Relaxed surfaces of AgAlBe2Te4 (I-4)

Miller indices refer to the conventional cell with roughly a = 6.0 Å, c = 11.7 Å. A slab's termination, or an adsorbate's site, needn't be the most stable one. Unless it was free, the lattice is the bulk crystal's, which may come from another functional.

A (110) slab (6 Ag, 6 Al, 12 Be and 24 Te atoms), relaxed in r2SCAN+rVV10 with the first 24 atoms held:
48
Lattice="8.4254 0 0 0 11.7139 0 0 0 27.038" pbc="T T F"
Te 8.322 4.367 11.238
Te 4.11 10.223 11.238
Al 2.106 2.928 11.413
Be 6.319 2.928 11.413
Be 2.106 8.785 11.413
Al 6.319 8.785 11.413
Te 4.316 4.367 11.587
Te 0.103 10.223 11.587
Te 6.494 1.49 13.416
Te 2.281 7.347 13.416
Be 0 0 13.519
Ag 4.213 0 13.519
Ag 0 5.857 13.519
Be 4.213 5.857 13.519
Te 1.932 1.49 13.622
Te 6.144 7.347 13.622
Te 4.11 4.367 15.451
Te 8.322 10.223 15.451
Be 2.106 2.928 15.625
Al 6.319 2.928 15.625
Al 2.106 8.785 15.625
Be 6.319 8.785 15.625
Te 0.103 4.367 15.8
Te 4.316 10.223 15.8
Te 4.068 10.598 7.036
Te 0.138 4.402 7.133
Be 8.063 2.578 8.404
Al 4.171 8.785 8.714
Be 4.141 0.023 9.114
Te 2.341 1.688 9.148
Be 0.452 5.45 9.13
Te 6.487 7.553 9.126
Te 1.78 7.571 9.307
Te 6.041 1.682 9.354
Ag 0.009 0.484 9.697
Ag 4.144 6.27 9.706
Ag 0.068 0.413 17.332
Ag 4.204 6.341 17.341
Te 2.432 1.714 17.731
Te 6.597 7.539 17.684
Te 6.151 1.696 17.912
Be 0.072 5.88 17.924
Te 1.872 7.545 17.89
Be 3.761 11.307 17.908
Al 0.041 2.928 18.324
Be 4.575 8.435 18.634
Te 4.075 10.259 19.906
Te 0.145 4.741 20.002

A (110) slab (6 Ag, 6 Al, 12 Be and 24 Te atoms), relaxed in r2SCAN+rVV10 with the first 26 atoms held:
48
Lattice="8.4254 0 0 0 11.7139 0 0 0 27.038" pbc="T T F"
Te 4.068 10.598 5.786
Te 0.138 4.402 5.883
Be 8.063 2.578 7.154
Al 4.171 8.785 7.464
Be 4.141 0.023 7.864
Te 2.341 1.688 7.898
Be 0.452 5.45 7.88
Te 6.487 7.553 7.876
Te 6.041 1.682 8.104
Te 1.78 7.571 8.057
Ag 0.009 0.484 8.447
Ag 4.144 6.27 8.456
Te 8.322 4.367 9.988
Te 4.11 10.223 9.988
Al 2.106 2.928 10.163
Be 6.319 2.928 10.163
Be 2.106 8.785 10.163
Al 6.319 8.785 10.163
Te 4.316 4.367 10.337
Te 0.103 10.223 10.337
Te 6.494 1.49 12.166
Te 2.281 7.347 12.166
Be 0 0 12.269
Ag 4.213 0 12.269
Ag 0 5.857 12.269
Be 4.213 5.857 12.269
Te 1.939 1.499 12.376
Te 6.146 7.363 12.394
Te 4.152 4.395 14.234
Te 8.308 10.206 14.184
Be 2.204 2.874 14.385
Al 6.344 2.902 14.397
Al 2.07 8.717 14.4
Be 6.281 8.777 14.419
Te 4.245 10.223 14.572
Te 0.149 4.369 14.66
Ag 0.107 0.387 16.071
Ag 4.196 6.358 16.146
Te 2.454 1.706 16.513
Te 6.594 7.543 16.475
Te 6.177 1.649 16.668
Te 1.853 7.533 16.689
Be 3.7 11.278 16.693
Be 0.07 5.866 16.757
Al 0.046 2.912 17.102
Be 4.611 8.459 17.44
Te 4.042 10.26 18.702
Te 0.108 4.702 18.816

A (110) slab with CO added as an adsorbate (6 Ag, 6 Al, 12 Be, 1 C, 1 O and 24 Te atoms), relaxed in r2SCAN+rVV10 with the first 26 atoms held:
50
Lattice="8.4254 0 0 0 11.7139 0 0 0 27.038" pbc="T T F"
Te 4.068 10.598 5.786
Te 0.138 4.402 5.883
Be 8.063 2.578 7.154
Al 4.171 8.785 7.464
Be 4.141 0.023 7.864
Te 2.341 1.688 7.898
Be 0.452 5.45 7.88
Te 6.487 7.553 7.876
Te 6.041 1.682 8.104
Te 1.78 7.571 8.057
Ag 0.009 0.484 8.447
Ag 4.144 6.27 8.456
Te 8.322 4.367 9.988
Te 4.11 10.223 9.988
Al 2.106 2.928 10.163
Be 6.319 2.928 10.163
Be 2.106 8.785 10.163
Al 6.319 8.785 10.163
Te 4.316 4.367 10.337
Te 0.103 10.223 10.337
Te 6.494 1.49 12.166
Te 2.281 7.347 12.166
Be 0 0 12.269
Ag 4.213 0 12.269
Ag 0 5.857 12.269
Be 4.213 5.857 12.269
Te 1.934 1.499 12.377
Te 6.145 7.371 12.411
Te 4.145 4.36 14.197
Te 8.314 10.203 14.195
Be 2.177 2.877 14.385
Al 6.351 2.892 14.396
Al 2.09 8.73 14.4
Be 6.268 8.792 14.456
Te 4.247 10.24 14.567
Te 0.128 4.386 14.672
Ag 4.181 6.322 16.049
Ag 0.12 0.388 16.076
Te 2.449 1.739 16.529
Te 6.527 7.587 16.533
Te 6.184 1.644 16.671
Te 1.845 7.518 16.686
Be 3.673 11.291 16.666
Be 8.388 5.921 16.778
Al 0.031 2.94 17.104
Be 4.432 8.151 17.773
Te 4.002 10.277 18.673
Te 0.053 4.727 18.832
C 4.331 7.122 19.177
O 4.25 6.536 20.136

A (110) slab with CO added as an adsorbate (6 Ag, 6 Al, 12 Be, 1 C, 1 O and 24 Te atoms), relaxed in r2SCAN+rVV10 with the first 26 atoms held:
50
Lattice="8.4254 0 0 0 11.7139 0 0 0 27.038" pbc="T T F"
Te 4.068 10.598 5.786
Te 0.138 4.402 5.883
Be 8.063 2.578 7.154
Al 4.171 8.785 7.464
Be 4.141 0.023 7.864
Te 2.341 1.688 7.898
Be 0.452 5.45 7.88
Te 6.487 7.553 7.876
Te 6.041 1.682 8.104
Te 1.78 7.571 8.057
Ag 0.009 0.484 8.447
Ag 4.144 6.27 8.456
Te 8.322 4.367 9.988
Te 4.11 10.223 9.988
Al 2.106 2.928 10.163
Be 6.319 2.928 10.163
Be 2.106 8.785 10.163
Al 6.319 8.785 10.163
Te 4.316 4.367 10.337
Te 0.103 10.223 10.337
Te 6.494 1.49 12.166
Te 2.281 7.347 12.166
Be 0 0 12.269
Ag 4.213 0 12.269
Ag 0 5.857 12.269
Be 4.213 5.857 12.269
Te 1.937 1.494 12.364
Te 6.151 7.353 12.38
Te 4.099 4.406 14.23
Te 8.342 10.207 14.19
Be 2.164 2.869 14.371
Al 6.269 2.904 14.367
Be 6.303 8.808 14.362
Al 2.112 8.702 14.455
Te 4.296 10.217 14.555
Te 0.093 4.336 14.667
Ag 0.023 0.419 16.067
Ag 4.157 6.336 16.183
Te 6.58 7.475 16.354
Te 2.422 1.643 16.46
Te 6.076 1.645 16.646
Be 4.275 11.456 16.645
Be 0.022 5.902 16.738
Te 1.833 7.512 16.744
Al 0.13 2.891 17.076
Be 4.993 8.29 17.908
Te 4.254 10.329 18.669
Te 8.366 4.673 18.79
C 4.725 7.215 19.248
O 4.471 6.592 20.153

A (110) slab with CO added as an adsorbate (6 Ag, 6 Al, 12 Be, 1 C, 1 O and 24 Te atoms), relaxed in r2SCAN+rVV10 with the first 26 atoms held:
50
Lattice="8.4254 0 0 0 11.7139 0 0 0 27.038" pbc="T T F"
Te 4.068 10.598 5.786
Te 0.138 4.402 5.883
Be 8.063 2.578 7.154
Al 4.171 8.785 7.464
Be 4.141 0.023 7.864
Te 2.341 1.688 7.898
Be 0.452 5.45 7.88
Te 6.487 7.553 7.876
Te 6.041 1.682 8.104
Te 1.78 7.571 8.057
Ag 0.009 0.484 8.447
Ag 4.144 6.27 8.456
Te 8.322 4.367 9.988
Te 4.11 10.223 9.988
Al 2.106 2.928 10.163
Be 6.319 2.928 10.163
Be 2.106 8.785 10.163
Al 6.319 8.785 10.163
Te 4.316 4.367 10.337
Te 0.103 10.223 10.337
Te 6.494 1.49 12.166
Te 2.281 7.347 12.166
Be 0 0 12.269
Ag 4.213 0 12.269
Ag 0 5.857 12.269
Be 4.213 5.857 12.269
Te 1.937 1.492 12.362
Te 6.148 7.369 12.399
Te 4.155 4.362 14.23
Te 8.307 10.272 14.227
Be 2.183 2.851 14.369
Al 6.362 2.882 14.396
Al 2.046 8.746 14.378
Be 6.309 8.796 14.417
Te 4.243 10.222 14.575
Te 0.15 4.365 14.652
Ag 4.205 6.332 16.114
Te 2.386 1.65 16.469
Te 6.588 7.556 16.481
Te 6.216 1.607 16.646
Ag 0.09 11.686 16.596
Be 0.057 5.859 16.746
Te 1.863 7.529 16.664
Be 3.672 11.268 16.694
Al 0.049 2.88 17.084
Be 4.53 8.428 17.396
C 0.07 10.487 18.38
Te 4.086 10.252 18.694
Te 0.114 4.684 18.794
O 8.368 9.943 19.357

A (110) slab with CO added as an adsorbate (6 Ag, 6 Al, 12 Be, 1 C, 1 O and 24 Te atoms), relaxed in r2SCAN+rVV10 with the first 26 atoms held:
50
Lattice="8.4254 0 0 0 11.7139 0 0 0 27.038" pbc="T T F"
Te 4.068 10.598 5.786
Te 0.138 4.402 5.883
Be 8.063 2.578 7.154
Al 4.171 8.785 7.464
Be 4.141 0.023 7.864
Te 2.341 1.688 7.898
Be 0.452 5.45 7.88
Te 6.487 7.553 7.876
Te 6.041 1.682 8.104
Te 1.78 7.571 8.057
Ag 0.009 0.484 8.447
Ag 4.144 6.27 8.456
Te 8.322 4.367 9.988
Te 4.11 10.223 9.988
Al 2.106 2.928 10.163
Be 6.319 2.928 10.163
Be 2.106 8.785 10.163
Al 6.319 8.785 10.163
Te 4.316 4.367 10.337
Te 0.103 10.223 10.337
Te 6.494 1.49 12.166
Te 2.281 7.347 12.166
Be 0 0 12.269
Ag 4.213 0 12.269
Ag 0 5.857 12.269
Be 4.213 5.857 12.269
Te 6.148 7.328 12.333
Te 1.93 1.454 12.358
Te 4 4.313 14.156
Te 8.371 10.211 14.192
Al 6.259 3 14.281
Be 6.379 8.758 14.284
Be 2.026 2.738 14.434
Al 2.186 8.751 14.481
Te 0.126 4.344 14.59
Te 4.469 10.252 14.655
Te 6.525 7.177 16.118
Ag 4.029 6.125 16.157
Te 2.088 1.497 16.544
Ag 8.175 11.66 16.507
Be 0.138 5.952 16.637
Be 5.657 11.27 16.554
Te 5.952 1.975 16.651
Te 1.898 7.599 16.771
Al 0.039 2.956 17.077
Be 6.531 8.314 18.103
Te 6.52 10.539 18.615
Te 8.424 4.821 18.755
C 6.173 7.339 19.529
O 5.749 6.916 20.485

A (110) slab (6 Ag, 6 Al, 12 Be and 24 Te atoms), relaxed in r2SCAN+rVV10 with the first 26 atoms held:
48
Lattice="8.4254 0 0 0 11.7139 0 0 0 27.038" pbc="T T F"
Te 4.068 10.598 5.786
Te 0.138 4.402 5.883
Be 8.063 2.578 7.154
Al 4.171 8.785 7.464
Be 4.141 0.023 7.864
Te 2.341 1.688 7.898
Be 0.452 5.45 7.88
Te 6.487 7.553 7.876
Te 6.041 1.682 8.104
Te 1.78 7.571 8.057
Ag 0.009 0.484 8.447
Ag 4.144 6.27 8.456
Te 8.322 4.367 9.988
Te 4.11 10.223 9.988
Al 2.106 2.928 10.163
Be 6.319 2.928 10.163
Be 2.106 8.785 10.163
Al 6.319 8.785 10.163
Te 4.316 4.367 10.337
Te 0.103 10.223 10.337
Te 6.494 1.49 12.166
Te 2.281 7.347 12.166
Be 0 0 12.269
Ag 4.213 0 12.269
Ag 0 5.857 12.269
Be 4.213 5.857 12.269
Te 1.934 1.484 12.357
Te 6.148 7.351 12.376
Te 4.117 4.371 14.19
Te 8.326 10.204 14.196
Al 6.322 2.939 14.346
Be 2.188 2.852 14.355
Be 6.297 8.787 14.366
Al 2.104 8.709 14.467
Te 4.303 10.231 14.583
Te 0.15 4.366 14.683
Ag 0.025 0.437 16.054
Ag 4.04 6.213 16.168
Te 6.498 7.342 16.323
Te 2.438 1.63 16.448
Te 6.105 1.712 16.629
Be 4.295 11.522 16.675
Be 0.124 5.98 16.804
Te 1.867 7.614 16.788
Al 0.156 2.919 17.079
Be 5.522 8.923 17.653
Te 0.056 4.686 18.808
Te 4.488 10.51 18.779
